Relaxed structures from a DFT study of these cases:
- an O vacancy near the interface of amorphous HfO2 on amorphous InGaZn4O7
- an O vacancy with 2 Al in place of 2 Hf beside it near the interface of amorphous HfO2 on amorphous InGaZn4O7

They can include metastable forms and reference structures, such as a clean host or a free molecule. Learned potentials proposed many of the starting structures, and made any amorphous part.

A periodic cell (Al2Ga11Hf38In11O156Zn44), relaxed in HSE06:
262
Lattice="11 0 0 0 11 0 0 0 26.5684" pbc="T T T"
O 4.378 8.68 0.016
O 3 6.497 0.488
O 0.017 7.162 0.585
O 6.788 9.007 0.84
In 1.469 2.585 0.88
O 9.728 9.536 0.926
Zn 0.154 10.855 1.081
Zn 7.372 7.152 1.156
Zn 2.821 8.416 1.239
O 6.178 5.604 1.28
Zn 5.919 1.838 1.384
O 1.311 4.569 1.404
O 1.862 10.028 1.449
O 5.158 0.021 1.504
In 7.975 10.55 1.541
Zn 4.38 6.033 1.851
O 10.879 1.633 2.028
Zn 3.318 0.09 2.189
Zn 10.222 7.911 2.24
O 7.817 1.449 2.312
Zn 5.555 9.198 2.427
O 2.624 1.899 2.487
O 5.366 3.289 2.516
O 8.891 4.121 2.701
Zn 6.903 4.398 2.691
O 4.232 7.866 2.71
Ga 9.307 2.364 2.798
O 8.461 7.238 2.809
Zn 1.487 5.191 3.192
O 7.083 9.925 3.535
O 3.475 5.492 3.578
In 3.762 3.244 3.739
O 0.125 6.483 3.704
Zn 1.008 1.855 3.769
O 10.326 9.132 3.961
O 4.001 10.549 4.008
In 9.048 5.674 4.161
Zn 5.815 0.184 4.383
O 1.752 3.567 4.425
Ga 3.772 7.176 4.41
Zn 8.235 8.641 4.442
O 10.007 1.844 4.506
O 7.078 4.846 4.618
O 2.251 8.304 4.662
Ga 0.453 7.903 4.837
Zn 10.194 10.904 4.76
O 5.033 2.064 5.011
O 1.326 0.287 5.153
Ga 2.791 10.008 5.222
Zn 6.387 3.333 5.539
O 5.114 7.424 5.612
O 8.285 7.146 5.701
O 10.034 4.891 5.884
Zn 1.028 4.6 5.972
Zn 9.601 2.989 6.134
Zn 6.519 6.121 6.077
O 8.959 10.388 6.149
O 6.079 10.788 6.343
O 2.274 5.909 6.575
O 0.073 7.871 6.618
Zn 4.687 1.213 6.727
O 7.819 2.361 6.73
Ga 1.235 1.268 6.751
Zn 5.419 8.936 6.822
O 5.439 4.539 6.936
O 3.449 9.554 6.9
Ga 7.709 0.456 6.983
O 0.48 2.906 6.989
In 9.485 6.482 7.364
Zn 10.203 9.514 7.413
O 2.902 1.085 7.496
Zn 3.744 5.178 7.585
O 0.193 0.202 7.823
Zn 1.9 7.407 7.753
O 7.728 5.434 8.093
O 5.38 1.945 8.361
In 6.677 3.569 8.438
O 6.389 8.205 8.425
Ga 2.794 10.354 8.528
O 7.755 0.137 8.777
Zn 0.758 3.813 8.793
O 10.787 5.518 8.768
O 9.469 8.297 8.796
O 1.58 8.97 8.871
O 2.726 3.978 9.039
O 3.581 6.735 9.009
Zn 3.529 2.221 9.289
Ga 0.384 0.81 9.561
Zn 4.681 8.236 9.563
Zn 5.838 0.52 9.708
In 6.774 6.351 9.695
O 4.302 10.118 9.651
O 2.179 0.651 9.94
In 7.784 9.187 9.859
O 10.91 2.496 9.967
O 5.474 4.74 10.16
O 7.522 2.941 10.329
In 0.049 8.816 10.317
O 10.236 10.719 10.439
Zn 8.41 1.192 10.452
Ga 10.368 5.899 10.496
In 3.426 5.322 10.562
O 4.628 1.67 10.868
O 8.511 6.049 10.908
O 6.096 7.879 10.973
O 0.683 7.037 11.102
O 7.145 10.768 11.146
Zn 5.719 3.154 11.468
Zn 8.495 4.171 11.489
O 9.059 8.611 11.561
In 3.472 10.977 11.593
O 10.506 4.567 11.747
Zn 10.839 2.645 11.895
O 1.734 9.686 12.041
O 2.493 4.393 12.245
O 3.798 6.792 12.2
O 9.318 1.401 12.303
Zn 9.455 10.39 12.273
Zn 2.091 7.798 12.374
Zn 8.441 7.122 12.705
Ga 5.254 7.859 12.713
O 4.768 9.689 12.751
Zn 6.511 10.607 12.942
Zn 0.753 5.175 13.123
O 5.199 3.846 13.239
O 8.102 3.862 13.299
O 3.618 1.098 13.389
Zn 2.57 2.705 13.375
Zn 3.792 5.218 13.526
O 6.633 6.864 13.549
O 0.645 2.949 13.65
O 6.745 1.379 13.726
Ga 8.422 2.155 13.78
Zn 1.128 10.352 13.764
O 1.398 6.874 13.946
O 10.19 9.699 13.937
Zn 6.689 4.779 14.195
O 9.581 6.324 14.25
O 7.229 9.452 14.355
Zn 10.726 7.843 14.508
Hf 5.088 2.154 14.72
Zn 4.13 10.063 14.691
O 4.585 8.037 14.818
O 2.311 9.379 15.024
O 9.566 1.436 15.107
O 1.104 0.584 15.247
Al 0.28 2.109 15.156
O 3.35 2.996 15.255
O 3.217 5.527 15.312
Hf 8.796 10.241 15.437
Hf 6.573 7.79 15.545
Al 9.111 5.519 15.776
O 7.335 5.821 15.834
Hf 2.563 7.382 15.766
O 4.877 0.509 15.92
O 6.146 3.431 15.88
O 9.136 3.784 15.905
O 8.521 8.306 16.213
O 0.634 7.836 16.306
O 7.648 0.61 16.488
O 0.946 3.075 16.503
O 10.334 9.933 16.607
Hf 2.744 4.17 16.766
Hf 1.361 10.197 16.802
O 5.297 6.717 17.031
O 6.046 9.212 17.029
Hf 8.738 2.341 17.175
Hf 6.273 4.897 17.415
O 9.667 6.054 17.396
O 2.909 8.727 17.369
Hf 5.969 0.217 17.611
Hf 10.116 8.054 17.643
O 2.272 6.011 17.654
O 1.941 0.717 17.898
O 4.476 4.148 17.985
O 10.052 1 18.11
Hf 4.659 8.245 18.158
Hf 0.74 2.186 18.435
O 7.474 3.442 18.351
O 10.055 3.42 18.452
O 0.305 9.571 18.705
O 2.13 3.674 18.794
O 7.331 6.019 18.859
O 4.793 10.121 18.896
O 7.519 0.611 18.996
O 8.679 8.856 18.963
O 5.144 1.63 19.112
Hf 9.044 4.982 19.245
O 0.29 7.165 19.367
Hf 1.695 5.735 19.609
Hf 9.329 10.757 19.583
Hf 4.035 3.258 19.835
O 5.578 7.674 19.852
O 2.789 7.517 20.307
Hf 7.587 7.81 20.326
Hf 1.046 8.84 20.38
Hf 4.35 0.114 20.518
O 0.654 1.979 20.462
Hf 7.119 2.127 20.481
O 10.871 4.79 20.59
O 2.415 10.355 20.598
O 8.461 3.78 20.777
O 3.088 4.788 20.831
O 8.974 6.513 20.786
O 8.988 1.317 20.872
O 5.705 3.639 20.889
O 3.284 1.77 21.062
O 10.817 10.423 21.069
O 8.231 9.614 21.349
O 6.125 0.591 21.397
Hf 10.153 2.858 21.503
Hf 4.511 7.573 21.618
Hf 1.571 0.759 21.863
O 4.699 9.621 21.853
O 10.856 8.106 22.108
O 6.58 7.925 22.209
Hf 10.258 5.983 22.259
O 1.341 6.122 22.271
O 4.894 5.776 22.407
O 7.271 2.518 22.68
Hf 6.551 10.088 22.719
O 10.807 1.268 22.909
O 1.561 3.33 22.909
Hf 6.323 4.273 22.874
Hf 2.889 4.755 22.882
Hf 9.852 10.01 22.902
O 1.502 9.851 23.038
O 10.111 4.131 23.115
O 7.868 5.673 23.168
O 3.449 7.785 23.334
O 8.219 0.027 23.545
Hf 1.41 7.809 23.527
O 4.476 3.515 23.581
O 2.341 1.08 23.781
O 8.805 8.438 23.886
O 5.648 0.615 24.239
Hf 7.191 7.239 24.219
Hf 0.489 2.536 24.504
O 10.904 6.783 24.537
O 6.031 8.977 24.488
Hf 7.591 1.649 24.61
O 2.456 5.827 24.643
O 10.743 9.774 24.788
Hf 4.002 1.989 24.858
O 7.187 3.777 24.899
Zn 9.102 4.21 24.869
O 9.45 2.194 24.975
Hf 1.81 10.52 25.038
O 5.593 6.183 25.096
Hf 3.918 7.271 25.298
O 2.026 8.489 25.368
O 2.357 2.999 25.616
O 10.957 4.19 25.671
Hf 9.89 8.182 25.725
O 3.613 0.131 25.792
O 0.765 0.978 26.04
O 8.264 7 25.96
Hf 5.521 10.288 26.037
Zn 5.941 4.503 26.223
O 7.234 0.496 26.31
O 5.187 2.67 26.297
Hf 1.122 5.716 26.294

A periodic cell (Ga11Hf40In11O157Zn44), relaxed in r2SCAN:
263
Lattice="11 0 0 0 11 0 0 0 26.5684" pbc="T T T"
O 4.393 8.625 0.126
O 10.945 7.124 0.547
O 2.955 6.482 0.65
In 1.451 2.528 0.849
O 6.772 8.976 0.906
O 9.711 9.5 0.873
Zn 0.143 10.795 1.048
Zn 7.331 7.114 1.102
O 6.166 5.556 1.315
Zn 5.888 1.806 1.435
Zn 2.859 8.375 1.433
O 1.864 9.978 1.433
O 1.28 4.493 1.475
O 5.167 10.987 1.514
In 7.982 10.52 1.582
O 10.838 1.58 2.025
Zn 4.413 6.014 1.967
Zn 3.319 0.071 2.133
Zn 10.151 7.926 2.174
O 7.779 1.449 2.31
O 2.608 1.863 2.475
Zn 5.529 9.149 2.487
O 5.373 3.256 2.582
O 8.883 4.13 2.674
Zn 6.907 4.37 2.696
Ga 9.279 2.365 2.779
O 8.408 7.257 2.778
O 4.232 7.809 2.864
Zn 1.45 5.185 3.224
O 3.431 5.43 3.612
O 0.091 6.516 3.648
O 7.034 9.961 3.576
Zn 0.964 1.84 3.713
In 3.713 3.219 3.743
O 10.231 9.184 3.915
O 3.971 10.584 3.992
In 9.026 5.712 4.121
Zn 5.77 0.232 4.382
O 1.695 3.53 4.44
Zn 8.184 8.681 4.439
O 9.929 1.878 4.52
O 2.168 8.355 4.549
O 7.075 4.874 4.624
Ga 3.609 7.064 4.586
Zn 10.099 10.941 4.744
Ga 0.38 7.964 4.766
O 5.011 2.058 5.03
O 1.245 0.301 5.077
Ga 2.714 10.036 5.147
Zn 6.347 3.359 5.476
O 8.249 7.2 5.666
O 5.027 7.383 5.713
Zn 1.021 4.696 5.919
O 10.022 4.963 5.861
Zn 9.529 3.071 6.108
Zn 6.506 6.141 6.09
O 8.872 10.397 6.145
O 2.347 6.097 6.28
O 5.983 10.843 6.385
Ga 1.155 1.362 6.624
O 0.067 7.939 6.57
Zn 4.655 1.302 6.767
O 7.741 2.414 6.753
Zn 5.332 8.984 6.756
O 0.43 3.001 6.917
O 5.325 4.505 6.865
O 3.266 9.498 6.86
Ga 7.656 0.496 6.968
In 9.442 6.583 7.326
O 2.825 1.143 7.378
Zn 10.19 9.559 7.4
Zn 3.695 5.315 7.47
Zn 1.945 7.648 7.57
O 0.082 0.305 7.69
O 7.609 5.52 7.954
In 6.553 3.652 8.416
O 6.317 8.347 8.358
Ga 2.622 10.464 8.424
O 5.194 2.025 8.508
Zn 0.615 3.893 8.705
O 10.683 5.587 8.718
O 7.618 0.265 8.792
O 9.384 8.379 8.767
O 1.418 9.101 8.829
O 2.582 4.144 8.865
O 3.467 6.912 8.862
Zn 3.282 2.354 9.183
Ga 0.178 0.926 9.43
Zn 4.601 8.383 9.476
O 4.16 10.28 9.543
Zn 5.704 0.546 9.634
In 6.716 6.458 9.582
O 1.994 0.784 9.8
O 10.665 2.611 9.802
In 7.695 9.341 9.816
O 5.325 4.878 9.983
O 10.002 10.89 10.338
O 7.342 3.114 10.417
In 3.233 5.485 10.429
In 10.954 8.952 10.375
Zn 8.206 1.34 10.483
Ga 10.285 5.942 10.456
O 8.418 6.133 10.859
O 6.047 7.987 10.853
O 4.024 2.087 11.047
O 0.573 7.097 11.088
O 6.789 10.976 11.171
Zn 5.548 3.377 11.356
O 8.921 8.869 11.505
In 3.232 10.979 11.463
Zn 8.405 4.277 11.622
O 10.392 4.562 11.703
Zn 10.777 2.648 11.755
O 1.389 9.859 11.896
O 2.192 4.547 12.056
O 3.78 6.591 12.158
Zn 2.245 8.076 12.232
Zn 9.371 10.642 12.233
O 9.095 1.624 12.314
Zn 2.69 2.692 12.309
O 3.988 9.21 12.306
Zn 8.312 7.372 12.544
Ga 5.149 7.789 12.51
O 1.038 1.774 12.919
Zn 0.575 5.495 13.02
Zn 6.269 10.982 13.037
O 5.171 3.998 13.16
O 4.31 0.616 13.367
O 6.564 7.025 13.424
Zn 3.506 5.095 13.548
O 8.231 4.17 13.564
O 1.435 7.16 13.737
Zn 0.948 10.828 13.678
O 6.685 1.725 13.944
Ga 8.396 2.353 13.926
O 9.58 6.689 13.874
O 10.132 9.968 13.866
Zn 6.492 5.068 14.012
O 3.014 2.948 14.288
Zn 10.786 8.148 14.295
O 7.051 9.657 14.271
Zn 3.976 10.012 14.357
O 10.966 4.271 14.607
O 4.488 8.142 14.72
Hf 4.902 2.253 14.752
O 2.122 9.65 14.854
Hf 1.155 2.661 14.956
O 9.429 1.574 15.23
Hf 9.313 5.27 15.322
O 3.049 5.659 15.383
Hf 8.701 10.325 15.364
O 1.034 0.819 15.539
Hf 2.539 7.623 15.463
Hf 6.476 7.855 15.52
O 7.289 5.924 15.619
O 5.144 3.865 16.005
O 8.43 8.385 16.096
O 4.778 0.913 16.203
O 8.219 3.773 16.219
O 0.623 7.864 16.154
O 7.56 0.499 16.541
O 10.266 9.985 16.566
O 1.869 3.285 16.755
Hf 1.324 10.272 16.854
O 5.37 6.609 16.997
O 5.845 9.147 16.985
Hf 3.396 4.632 17.126
O 9.795 6.039 17.126
Hf 8.754 2.086 17.241
O 2.888 8.796 17.178
Hf 6.627 4.746 17.375
Hf 10.072 8.052 17.448
Hf 5.859 0.12 17.679
O 1.948 0.7 18.059
O 10.276 3.531 18.074
O 2.948 6.252 18.249
Hf 4.475 7.979 18.176
O 10.186 1.032 18.283
O 7.271 2.921 18.344
Hf 0.928 2.312 18.503
O 4.904 4.287 18.491
O 0.319 9.396 18.631
O 7.688 5.863 18.758
O 8.731 8.695 18.903
O 7.53 0.355 19.003
O 4.739 9.914 18.975
O 5.121 1.522 19.244
O 2.339 3.821 19.17
Hf 9.578 5.133 19.184
O 0.276 6.848 19.309
Hf 9.367 10.626 19.572
O 5.625 7.439 19.818
Hf 4.202 3.246 20.086
Hf 1.844 5.689 20.061
Hf 7.224 2.021 20.34
Hf 7.659 7.685 20.276
O 8.666 3.666 20.396
Hf 1.072 8.787 20.36
O 0.662 2.008 20.505
O 2.759 7.58 20.578
O 2.402 10.321 20.565
Hf 4.367 10.992 20.571
O 10.972 4.68 20.722
O 9.009 1.149 20.85
O 8.998 6.422 20.933
O 10.89 10.359 21.049
O 5.901 3.451 21.11
O 3.34 1.687 21.193
O 3.564 5.012 21.175
O 8.36 9.531 21.282
O 6.182 0.525 21.433
Hf 10.051 2.762 21.555
Hf 4.689 7.392 21.66
Hf 1.593 0.723 21.849
O 4.714 9.455 21.894
O 6.714 7.988 22.143
O 10.962 8.008 22.055
O 1.405 5.963 22.303
Hf 10.223 5.911 22.469
O 5.73 5.897 22.639
O 7.829 2.539 22.664
Hf 6.608 10.039 22.709
Hf 9.889 9.881 22.841
O 10.846 1.17 22.937
O 1.731 3.271 22.953
Hf 6.54 4.085 22.981
O 1.646 9.743 23.02
Hf 2.954 4.697 23.13
O 10.3 3.959 23.194
O 8.27 5.497 23.434
O 3.562 7.303 23.354
Hf 1.536 7.729 23.463
O 4.619 3.497 23.632
O 8.287 10.897 23.557
O 2.354 1.012 23.799
O 8.834 8.277 23.775
Hf 7.106 7.087 24.09
O 5.723 0.605 24.233
Hf 0.542 2.479 24.487
O 10.953 6.731 24.47
O 6.056 8.898 24.496
Hf 7.753 1.518 24.648
O 10.777 9.684 24.737
Hf 4.059 1.901 24.857
Zn 9.139 4.152 24.894
O 2.455 5.688 24.851
O 7.184 3.59 24.977
Hf 1.84 10.441 25.025
O 9.544 2.108 25.093
O 5.597 6.121 25.249
O 2.14 8.416 25.29
Hf 3.909 7.17 25.466
O 2.394 2.926 25.596
Hf 9.845 8.109 25.639
O 10.982 4.119 25.735
O 3.665 0.041 25.769
O 8.182 7.011 25.906
O 0.805 0.897 26.054
Hf 5.562 10.196 26.053
O 7.291 0.392 26.309
Zn 5.907 4.411 26.267
O 5.111 2.614 26.38
Hf 1.091 5.654 26.401
